Relaxed structures: Fm-3m NaF(100) on P21/c La2SiO5(010)

6 cells of NaF(100) on 1 of La2SiO5(010), with [01-3] along [001]; the film is strained by +2.1% and −2.6% in the plane and +0.4% along its normal. The learned potential PET-MAD placed the film on the substrate, for up to three pairs of terminations. DFT then relaxed up to 6 Å on each side of the interface, with the rest of the substrate held and the rest of the film rigid, and the same atoms of each slab alone.

The interface (48 F, 20 La, 48 Na, 50 O and 10 Si atoms), relaxed in r2SCAN+rVV10:
176
Lattice="7.0117 0 0 -2.962 8.7938 0 0 0 50.4" pbc="T T F"
O -0.28 3.738 6.992
O -0.182 1.078 7.778
O 1.026 7.808 7.788
La -1.102 8.633 7.835
La 0.918 5.48 8.039
Si -0.38 2.646 8.146
O -1.247 6.298 8.223
O 3.266 5.423 8.576
O 5.292 2.623 9.145
O 0.806 3.132 9.204
Si 4.555 6.111 9.293
La 5.159 0.142 9.471
O 2.796 0.94 9.592
O 4.349 7.703 9.706
La 3.096 3.392 9.985
O 4.907 5.214 10.594
O 1.329 5.254 10.629
La -0.475 3.397 11.351
La 1.575 0.075 11.536
O 6.346 0.999 11.512
O 0.948 7.767 11.488
Si 1.122 6.204 11.909
O 1.717 2.571 11.964
O 4.192 3.191 12.228
O -0.131 5.59 12.768
O 2.348 6.218 13.018
Si 2.915 2.626 13.072
O -2.303 7.8 13.435
La 2.444 8.693 13.422
O 3.111 1.05 13.48
La 4.545 5.372 13.642
O 2.676 3.582 14.343
O -0.83 3.582 14.382
La 1.04 5.372 15.083
O 6.617 1.05 15.244
O 1.203 7.8 15.289
La -1.062 8.693 15.303
Si -0.591 2.626 15.653
O -1.158 6.218 15.707
O 3.375 5.59 15.957
O 0.674 3.204 16.518
O 5.208 2.575 16.768
Si 4.641 6.167 16.822
La 5.111 0.101 17.173
O 2.846 0.994 17.186
O -2.568 7.744 17.231
La 3.01 3.422 17.392
O 1.373 5.212 18.133
O 4.879 5.212 18.094
La -0.496 3.422 18.834
O 6.352 0.994 19.04
O 0.938 7.744 18.995
La 1.605 0.101 19.053
Si 1.135 6.167 19.404
O 1.702 2.575 19.458
O 4.18 3.204 19.708
O -0.149 5.61 20.242
O 2.333 6.217 20.515
Si 2.925 2.594 20.568
O -2.308 7.784 20.942
O 3.108 1.032 21.009
La 2.474 8.716 20.952
La 4.523 5.395 21.098
O 2.717 3.547 21.849
O -0.769 3.55 21.807
La 0.96 5.373 22.468
O -0.208 1.067 22.731
O 1.22 7.822 22.865
La -1.069 8.632 22.98
Si -0.489 2.647 23.121
O -1.255 6.175 23.24
O 3.208 5.689 23.314
O 0.732 3.353 23.95
O 5.229 2.44 24.076
Si 4.461 6.125 24.283
La 3.109 3.251 24.452
La 5.172 0.123 24.666
O 3.006 0.949 24.75
O 4.32 7.653 24.826
O 4.522 4.964 25.366
F 1.432 7.644 26.785
F 5.594 1.495 27.015
F 2.793 3.217 27.012
Na 0.632 2.464 27.14
Na -0.858 6.865 27.053
Na 3.406 1.003 27.231
Na 4.978 4.092 27.308
Na 2.155 5.455 27.298
F 0.092 4.704 27.386
F 1.424 0.31 27.49
Na 3.544 8.229 27.473
F 4.155 6.192 27.712
F 3.571 1.016 29.562
Na 5.651 1.734 29.605
F 0.711 2.486 29.571
Na 2.791 3.22 29.567
F 4.904 3.883 29.613
Na -0.019 4.697 29.615
Na 1.465 0.271 29.672
F 2.078 5.421 29.654
F -0.718 6.891 29.674
Na 1.328 7.601 29.666
F 3.384 8.365 29.712
Na 4.198 6.136 29.798
F 1.472 0.289 31.948
Na 3.561 1.022 31.922
F 5.648 1.749 31.937
Na 0.722 2.487 31.916
F 2.812 3.209 31.913
Na 4.906 3.925 31.937
F -0.022 4.675 31.936
Na 2.068 5.406 31.946
F 4.17 6.138 31.998
Na -0.744 6.877 31.962
F 1.338 7.617 31.957
Na 3.424 8.354 31.972
Na 1.467 0.283 34.241
F 3.558 1.016 34.241
Na 5.648 1.749 34.241
F 0.727 2.482 34.241
Na 2.817 3.215 34.241
F 4.907 3.947 34.241
Na -0.014 4.68 34.241
F 2.077 5.413 34.241
Na 4.167 6.146 34.241
F -0.754 6.879 34.241
Na 1.336 7.611 34.241
F 3.427 8.344 34.241
F 1.467 0.283 36.522
Na 3.558 1.016 36.522
F 5.648 1.749 36.522
Na 0.727 2.482 36.522
F 2.817 3.215 36.522
Na 4.907 3.947 36.522
F -0.014 4.68 36.522
Na 2.077 5.413 36.522
F 4.167 6.146 36.522
Na -0.754 6.879 36.522
F 1.336 7.611 36.522
Na 3.427 8.344 36.522
Na 1.467 0.283 38.804
F 3.558 1.016 38.804
Na 5.648 1.749 38.804
F 0.727 2.482 38.804
Na 2.817 3.215 38.804
F 4.907 3.947 38.804
Na -0.014 4.68 38.804
F 2.077 5.413 38.804
Na 4.167 6.146 38.804
F -0.754 6.879 38.804
Na 1.336 7.611 38.804
F 3.427 8.344 38.804
F 1.474 0.287 41.094
Na 3.562 1.02 41.101
F 5.654 1.752 41.094
Na 0.732 2.486 41.101
F 2.824 3.218 41.094
Na 4.912 3.951 41.101
F -0.007 4.684 41.094
Na 2.081 5.417 41.101
F 4.174 6.149 41.094
Na -0.75 6.883 41.101
F 1.343 7.615 41.094
Na 3.431 8.348 41.101
Na 1.466 0.282 43.378
F 3.558 1.016 43.413
Na 5.647 1.748 43.378
F 0.727 2.481 43.413
Na 2.816 3.214 43.378
F 4.908 3.947 43.413
Na -0.015 4.679 43.378
F 2.077 5.412 43.413
Na 4.166 6.145 43.378
F -0.754 6.878 43.413
Na 1.335 7.611 43.378
F 3.427 8.344 43.413

The strained slab of Fm-3m NaF(100) alone (48 F and 48 Na atoms), relaxed in r2SCAN+rVV10:
96
Lattice="7.0117 0 0 -2.962 8.7938 0 0 0 30.24" pbc="T T F"
F 1.47 0.289 7.099
Na 3.562 1.021 7.114
F 5.651 1.754 7.1
Na 0.729 2.487 7.112
F 2.82 3.22 7.097
Na 4.909 3.953 7.117
F -0.011 4.686 7.098
Na 2.079 5.419 7.112
F 4.169 6.151 7.099
Na -0.752 6.884 7.114
F 1.338 7.617 7.097
Na 3.429 8.347 7.119
Na 1.469 0.289 9.396
F 3.56 1.023 9.402
Na 5.649 1.755 9.399
F 0.728 2.488 9.401
Na 2.819 3.22 9.397
F 4.909 3.954 9.402
Na -0.012 4.686 9.396
F 2.079 5.419 9.401
Na 4.169 6.151 9.402
F -0.753 6.885 9.401
Na 1.337 7.618 9.398
F 3.428 8.35 9.403
F 1.47 0.29 11.694
Na 3.559 1.023 11.695
F 5.65 1.756 11.695
Na 0.729 2.489 11.693
F 2.82 3.222 11.694
Na 4.91 3.954 11.696
F -0.012 4.687 11.694
Na 2.079 5.419 11.694
F 4.169 6.153 11.695
Na -0.752 6.886 11.693
F 1.338 7.619 11.694
Na 3.428 8.352 11.697
Na 1.47 0.29 13.987
F 3.561 1.023 13.987
Na 5.651 1.756 13.987
F 0.73 2.488 13.987
Na 2.82 3.221 13.987
F 4.911 3.954 13.987
Na -0.011 4.687 13.987
F 2.08 5.42 13.987
Na 4.17 6.153 13.987
F -0.751 6.885 13.987
Na 1.339 7.618 13.987
F 3.43 8.351 13.987
F 1.47 0.29 16.269
Na 3.561 1.023 16.269
F 5.651 1.756 16.269
Na 0.73 2.488 16.269
F 2.82 3.221 16.269
Na 4.911 3.954 16.269
F -0.011 4.687 16.269
Na 2.08 5.42 16.269
F 4.17 6.153 16.269
Na -0.751 6.885 16.269
F 1.339 7.618 16.269
Na 3.43 8.351 16.269
Na 1.47 0.29 18.55
F 3.561 1.023 18.55
Na 5.651 1.756 18.55
F 0.73 2.488 18.55
Na 2.82 3.221 18.55
F 4.911 3.954 18.55
Na -0.011 4.687 18.55
F 2.08 5.42 18.55
Na 4.17 6.153 18.55
F -0.751 6.885 18.55
Na 1.339 7.618 18.55
F 3.43 8.351 18.55
F 1.477 0.294 20.841
Na 3.566 1.027 20.847
F 5.658 1.759 20.841
Na 0.735 2.493 20.847
F 2.827 3.225 20.841
Na 4.915 3.958 20.847
F -0.004 4.691 20.841
Na 2.084 5.424 20.847
F 4.177 6.156 20.841
Na -0.746 6.89 20.847
F 1.346 7.622 20.841
Na 3.434 8.355 20.847
Na 1.47 0.289 23.124
Na 5.65 1.755 23.124
Na 2.819 3.221 23.124
Na -0.011 4.686 23.124
Na 4.169 6.152 23.124
Na 1.338 7.618 23.124
F 3.561 1.022 23.159
F 0.73 2.488 23.159
F 4.911 3.954 23.159
F 2.08 5.419 23.159
F -0.751 6.885 23.159
F 3.43 8.351 23.159
